Relaxed structures: Fm-3m PrN(100) on Pm-3m BaSnO3(100)

5 cells of PrN(100) on 4 of BaSnO3(100), with [031] along [010]; the film is strained by +0.2% and +0.2% in the plane and +0.1% along its normal. The learned potential PET-MAD placed the film on the substrate, for up to three pairs of terminations. DFT then relaxed up to 6 Å on each side of the interface, with the rest of the substrate held and the rest of the film rigid, and the same atoms of each slab alone.

The interface (20 Ba, 45 N, 60 O, 45 Pr and 20 Sn atoms), relaxed in r2SCAN+rVV10:
190
Lattice="8.2465 0 0 0 8.2465 0 0 0 56" pbc="T T F"
O 2.059 2.06 7.09
O 6.182 2.06 7.09
O 2.059 6.183 7.09
O 6.182 6.183 7.09
Ba 0.001 4.122 7.215
Ba 4.125 4.122 7.215
Ba 0.001 8.245 7.215
Ba 4.125 8.245 7.215
Sn 2.061 2.059 9.13
Sn 6.184 2.059 9.13
Sn 2.061 6.183 9.13
Sn 6.184 6.183 9.13
O 0 2.06 9.151
O 4.123 2.06 9.151
O 2.062 4.122 9.151
O 6.185 4.122 9.151
O 0 6.183 9.151
O 4.123 6.183 9.151
O 2.062 8.245 9.151
O 6.185 8.245 9.151
O 2.061 2.062 11.2
O 6.184 2.062 11.2
Ba 4.121 4.12 11.229
Ba 8.244 4.12 11.229
O 2.061 6.185 11.2
O 6.184 6.185 11.2
Ba 4.121 8.244 11.229
Ba 8.244 8.244 11.229
O 2.062 0 13.264
O 6.185 0 13.264
O 0 2.062 13.264
Sn 2.062 2.062 13.264
O 4.123 2.062 13.264
Sn 6.185 2.062 13.264
O 2.062 4.123 13.264
O 6.185 4.123 13.264
O 0 6.185 13.264
Sn 2.062 6.185 13.264
O 4.123 6.185 13.264
Sn 6.185 6.185 13.264
Ba 0 0 15.325
Ba 4.123 0 15.325
O 2.062 2.062 15.325
O 6.185 2.062 15.325
Ba 0 4.123 15.325
Ba 4.123 4.123 15.325
O 2.062 6.185 15.325
O 6.185 6.185 15.325
O 2.062 0 17.387
O 6.185 0 17.387
O 0 2.062 17.387
Sn 2.062 2.062 17.387
O 4.123 2.062 17.387
Sn 6.185 2.062 17.387
O 2.062 4.123 17.387
O 6.185 4.123 17.387
O 0 6.185 17.387
Sn 2.062 6.185 17.387
O 4.123 6.185 17.387
Sn 6.185 6.185 17.387
Ba 0 0 19.448
Ba 4.123 0 19.448
O 2.062 2.062 19.448
O 6.185 2.062 19.448
Ba 0 4.123 19.448
Ba 4.123 4.123 19.448
O 2.062 6.185 19.448
O 6.185 6.185 19.448
O 6.189 0.017 21.514
Sn 2.038 2.05 21.508
O 4.105 2.072 21.514
Sn 6.176 2.084 21.509
O 8.227 2.052 21.498
O 2.06 4.102 21.495
O 6.187 4.142 21.501
O 0.021 6.191 21.499
Sn 2.072 6.158 21.509
O 4.143 6.171 21.515
Sn 6.21 6.193 21.51
O 2.06 8.225 21.516
Ba 4.124 4.122 23.542
Ba 0.001 8.241 23.547
Ba 4.127 8.242 23.5
O 1.936 2.005 23.57
O 6.127 2.183 23.576
O 2.121 6.047 23.575
O 6.313 6.242 23.578
Ba 0.001 4.121 23.671
O 3.952 1.882 25.54
O 4.297 6.361 25.537
O 2.202 8.068 25.526
O 6.054 0.173 25.554
Sn 1.907 1.829 25.622
Sn 5.955 2.215 25.629
Sn 2.291 6.022 25.631
Sn 6.343 6.408 25.636
O 8.102 2.014 25.659
O 2.138 3.965 25.658
O 6.106 4.269 25.656
O 0.149 6.223 25.659
Pr 4.119 8.23 27.407
N 1.851 1.208 27.972
N 5.355 2.256 27.964
N 2.896 5.953 27.961
N 6.399 7.001 27.97
Pr 7.655 1.633 28.105
Pr 2.431 3.512 28.119
Pr 5.82 4.681 28.12
Pr 0.583 6.51 28.127
N 0.001 4.099 28.357
Pr 1.724 0.791 30.585
N 7.471 1.56 30.625
Pr 4.951 2.365 30.589
N 2.532 3.318 30.632
N 5.72 4.867 30.632
Pr 3.295 5.811 30.594
N 0.779 6.62 30.635
Pr 6.525 7.381 30.596
Pr 8.244 4.076 30.73
N 4.126 8.216 30.725
N 1.651 0.788 33.214
Pr 7.423 1.613 33.214
N 4.949 2.437 33.214
Pr 2.475 3.262 33.214
N 0.001 4.087 33.214
Pr 5.774 4.911 33.214
N 3.3 5.736 33.214
Pr 0.826 6.561 33.214
N 6.598 7.385 33.214
Pr 4.124 8.21 33.214
Pr 1.651 0.788 35.817
N 7.423 1.613 35.817
Pr 4.949 2.437 35.817
N 2.475 3.262 35.817
Pr 0.001 4.087 35.817
N 5.774 4.911 35.817
Pr 3.3 5.736 35.817
N 0.826 6.561 35.817
Pr 6.598 7.385 35.817
N 4.124 8.21 35.817
N 1.651 0.788 38.42
Pr 7.423 1.613 38.42
N 4.949 2.437 38.42
Pr 2.475 3.262 38.42
N 0.001 4.087 38.42
Pr 5.774 4.911 38.42
N 3.3 5.736 38.42
Pr 0.826 6.561 38.42
N 6.598 7.385 38.42
Pr 4.124 8.21 38.42
Pr 1.651 0.788 41.023
N 7.423 1.613 41.023
Pr 4.949 2.437 41.023
N 2.475 3.262 41.023
Pr 0.001 4.087 41.023
N 5.774 4.911 41.023
Pr 3.3 5.736 41.023
N 0.826 6.561 41.023
Pr 6.598 7.385 41.023
N 4.124 8.21 41.023
N 1.651 0.788 43.626
Pr 7.423 1.613 43.626
N 4.949 2.437 43.626
Pr 2.475 3.262 43.626
N 0.001 4.087 43.626
Pr 5.774 4.911 43.626
N 3.3 5.736 43.626
Pr 0.826 6.561 43.626
N 6.598 7.385 43.626
Pr 4.124 8.21 43.626
Pr 1.654 0.787 46.248
Pr 4.952 2.437 46.248
Pr 0.004 4.086 46.248
Pr 3.303 5.735 46.248
Pr 6.602 7.385 46.248
N 7.422 1.613 46.336
N 2.474 3.263 46.336
N 5.773 4.912 46.336
N 0.825 6.561 46.336
N 4.123 8.211 46.336
N 1.655 0.782 48.701
N 4.954 2.432 48.701
N 0.006 4.081 48.701
N 3.304 5.73 48.701
N 6.603 7.38 48.701
Pr 7.425 1.611 48.805
Pr 2.477 3.26 48.805
Pr 5.776 4.91 48.805
Pr 0.828 6.559 48.805
Pr 4.126 8.208 48.805

The strained slab of Fm-3m PrN(100) alone (45 N and 45 Pr atoms), relaxed in r2SCAN+rVV10:
90
Lattice="8.2465 0 0 0 8.2465 0 0 0 34.56" pbc="T T F"
Pr 7.427 1.583 6.941
Pr 2.479 3.232 6.941
Pr 5.778 4.881 6.941
Pr 0.83 6.531 6.941
Pr 4.129 8.18 6.942
N 1.665 0.762 7.04
N 4.964 2.412 7.04
N 0.016 4.06 7.04
N 3.315 5.71 7.04
N 6.614 7.359 7.04
N 7.431 1.585 9.408
N 2.482 3.234 9.408
N 5.781 4.883 9.408
N 0.833 6.533 9.408
N 4.132 8.182 9.408
Pr 1.656 0.758 9.466
Pr 4.955 2.407 9.466
Pr 0.007 4.056 9.466
Pr 3.306 5.705 9.466
Pr 6.604 7.355 9.466
N 1.657 0.759 12.078
Pr 7.43 1.584 12.078
N 4.956 2.408 12.078
Pr 2.482 3.233 12.078
N 0.008 4.058 12.078
Pr 5.781 4.882 12.078
N 3.307 5.707 12.078
Pr 0.833 6.532 12.078
N 6.605 7.356 12.078
Pr 4.131 8.181 12.078
Pr 1.657 0.759 14.681
N 7.43 1.584 14.681
Pr 4.956 2.408 14.681
N 2.482 3.233 14.681
Pr 0.008 4.058 14.681
N 5.781 4.882 14.681
Pr 3.307 5.707 14.681
N 0.833 6.532 14.681
Pr 6.605 7.356 14.681
N 4.131 8.181 14.681
N 1.657 0.759 17.285
Pr 7.43 1.584 17.285
N 4.956 2.408 17.285
Pr 2.482 3.233 17.285
N 0.008 4.058 17.285
Pr 5.781 4.882 17.285
N 3.307 5.707 17.285
Pr 0.833 6.532 17.285
N 6.605 7.356 17.285
Pr 4.131 8.181 17.285
Pr 1.657 0.759 19.887
N 7.43 1.584 19.887
Pr 4.956 2.408 19.887
N 2.482 3.233 19.887
Pr 0.008 4.058 19.887
N 5.781 4.882 19.887
Pr 3.307 5.707 19.887
N 0.833 6.532 19.887
Pr 6.605 7.356 19.887
N 4.131 8.181 19.887
N 1.657 0.759 22.491
Pr 7.43 1.584 22.491
N 4.956 2.408 22.491
Pr 2.482 3.233 22.491
N 0.008 4.058 22.491
Pr 5.781 4.882 22.491
N 3.307 5.707 22.491
Pr 0.833 6.532 22.491
N 6.605 7.356 22.491
Pr 4.131 8.181 22.491
Pr 1.661 0.758 25.112
Pr 4.96 2.408 25.112
Pr 0.011 4.057 25.112
Pr 3.31 5.706 25.112
Pr 6.609 7.356 25.112
N 7.429 1.584 25.201
N 2.481 3.234 25.201
N 5.78 4.883 25.201
N 0.832 6.532 25.201
N 4.13 8.182 25.201
N 1.662 0.753 27.565
N 4.961 2.403 27.565
N 0.013 4.052 27.565
N 3.312 5.701 27.565
N 6.61 7.35 27.565
Pr 7.432 1.582 27.669
Pr 2.484 3.231 27.669
Pr 5.783 4.881 27.669
Pr 0.835 6.53 27.669
Pr 4.133 8.179 27.669

The interface (20 Ba, 45 N, 60 O, 45 Pr and 20 Sn atoms), relaxed in r2SCAN+rVV10:
190
Lattice="8.2465 0 0 0 8.2465 0 0 0 56" pbc="T T F"
Sn 2.06 2.06 6.985
O 4.122 2.059 6.967
Sn 6.183 2.06 6.985
O 8.245 2.059 6.967
O 2.064 4.122 6.966
O 6.187 4.122 6.966
Sn 2.06 6.184 6.985
O 4.122 6.182 6.967
Sn 6.183 6.184 6.985
O 8.245 6.182 6.967
O 2.064 8.245 6.966
O 6.187 8.245 6.966
O 2.062 2.061 9.011
O 6.185 2.061 9.011
Ba 4.122 4.12 8.958
Ba 8.245 4.12 8.958
O 2.062 6.184 9.011
O 6.185 6.184 9.011
Ba 4.122 8.243 8.958
Ba 8.245 8.243 8.958
O 0.001 2.061 11.067
Sn 2.062 2.06 11.073
O 4.124 2.061 11.067
Sn 6.186 2.06 11.073
O 2.064 4.122 11.068
O 6.187 4.122 11.068
O 0.001 6.184 11.067
Sn 2.062 6.183 11.073
O 4.124 6.184 11.067
Sn 6.186 6.183 11.073
O 2.064 8.245 11.068
O 6.187 8.245 11.068
Ba 0 0 13.128
Ba 4.123 0 13.128
O 2.062 2.062 13.128
O 6.185 2.062 13.128
Ba 0 4.123 13.128
Ba 4.123 4.123 13.128
O 2.062 6.185 13.128
O 6.185 6.185 13.128
O 2.062 0 15.189
O 6.185 0 15.189
O 0 2.062 15.189
Sn 2.062 2.062 15.189
O 4.123 2.062 15.189
Sn 6.185 2.062 15.189
O 2.062 4.123 15.189
O 6.185 4.123 15.189
O 0 6.185 15.189
Sn 2.062 6.185 15.189
O 4.123 6.185 15.189
Sn 6.185 6.185 15.189
Ba 0 0 17.251
Ba 4.123 0 17.251
O 2.062 2.062 17.251
O 6.185 2.062 17.251
Ba 0 4.123 17.251
Ba 4.123 4.123 17.251
O 2.062 6.185 17.251
O 6.185 6.185 17.251
O 2.062 0 19.313
O 6.185 0 19.313
O 0 2.062 19.313
Sn 2.062 2.062 19.313
O 4.123 2.062 19.313
Sn 6.185 2.062 19.313
O 2.062 4.123 19.313
O 6.185 4.123 19.313
O 0 6.185 19.313
Sn 2.062 6.185 19.313
O 4.123 6.185 19.313
Sn 6.185 6.185 19.313
Ba 4.125 4.123 21.338
Ba 8.245 4.122 21.34
Ba -0.001 8.243 21.338
Ba 4.125 8.245 21.344
O 6.178 2.025 21.376
O 2.098 2.058 21.373
O 2.064 6.215 21.374
O 6.154 6.191 21.377
O 0.024 2.029 23.353
Sn 2.076 2.089 23.443
O 2.089 4.149 23.359
O 6.159 4.096 23.365
Sn 2.032 6.196 23.447
O 8.217 6.208 23.371
O 2.082 0.021 23.451
O 4.153 2.036 23.466
Sn 6.218 2.044 23.452
O 4.101 6.198 23.465
Sn 6.17 6.15 23.456
O 6.165 8.217 23.481
Ba 0 0.014 25.308
Ba 0.017 4.137 25.338
Ba 4.138 4.083 25.31
Ba 4.106 8.216 25.304
O 6.365 2.044 25.508
O 2.086 2.22 25.487
O 6.141 6.004 25.52
O 1.899 6.232 25.497
Pr 7.224 1.796 28.237
Pr 5.82 5.266 28.213
Pr 2.43 3.222 28.286
N 0.005 4.22 28.303
Pr 1.023 6.657 28.271
N 4.858 2.579 28.442
N 6.583 7.621 28.436
N 1.675 0.83 28.459
N 3.405 5.921 28.451
Pr 4.119 0.123 28.588
N 7.385 1.785 30.826
N 2.447 3.371 30.808
Pr 8.237 4.232 30.812
N 5.806 5.092 30.841
N 0.86 6.674 30.82
N 4.127 0.108 30.909
Pr 1.588 0.934 30.888
Pr 4.96 2.645 30.882
Pr 3.308 5.827 30.885
Pr 6.652 7.526 30.88
Pr 4.125 0.109 33.484
N 1.651 0.933 33.484
Pr 7.424 1.758 33.484
N 4.95 2.583 33.484
Pr 2.476 3.407 33.484
N 0.002 4.232 33.484
Pr 5.775 5.057 33.484
N 3.301 5.881 33.484
Pr 0.827 6.706 33.484
N 6.599 7.531 33.484
N 4.125 0.109 36.087
Pr 1.651 0.933 36.087
N 7.424 1.758 36.087
Pr 4.95 2.583 36.087
N 2.476 3.407 36.087
Pr 0.002 4.232 36.087
N 5.775 5.057 36.087
Pr 3.301 5.881 36.087
N 0.827 6.706 36.087
Pr 6.599 7.531 36.087
Pr 4.125 0.109 38.69
N 1.651 0.933 38.69
Pr 7.424 1.758 38.69
N 4.95 2.583 38.69
Pr 2.476 3.407 38.69
N 0.002 4.232 38.69
Pr 5.775 5.057 38.69
N 3.301 5.881 38.69
Pr 0.827 6.706 38.69
N 6.599 7.531 38.69
N 4.125 0.109 41.293
Pr 1.651 0.933 41.293
N 7.424 1.758 41.293
Pr 4.95 2.583 41.293
N 2.476 3.407 41.293
Pr 0.002 4.232 41.293
N 5.775 5.057 41.293
Pr 3.301 5.881 41.293
N 0.827 6.706 41.293
Pr 6.599 7.531 41.293
Pr 4.125 0.109 43.896
N 1.651 0.933 43.896
Pr 7.424 1.758 43.896
N 4.95 2.583 43.896
Pr 2.476 3.407 43.896
N 0.002 4.232 43.896
Pr 5.775 5.057 43.896
N 3.301 5.881 43.896
Pr 0.827 6.706 43.896
N 6.599 7.531 43.896
Pr 1.655 0.933 46.517
Pr 4.954 2.582 46.517
Pr 0.006 4.231 46.517
Pr 3.304 5.881 46.517
Pr 6.603 7.53 46.517
N 4.125 0.11 46.606
N 7.423 1.759 46.606
N 2.475 3.408 46.606
N 5.774 5.057 46.606
N 0.826 6.707 46.606
N 1.656 0.928 48.97
N 4.955 2.577 48.97
N 0.007 4.226 48.97
N 3.305 5.875 48.97
N 6.604 7.525 48.97
Pr 4.127 0.107 49.074
Pr 7.426 1.756 49.074
Pr 2.478 3.406 49.074
Pr 5.777 5.055 49.074
Pr 0.829 6.704 49.074
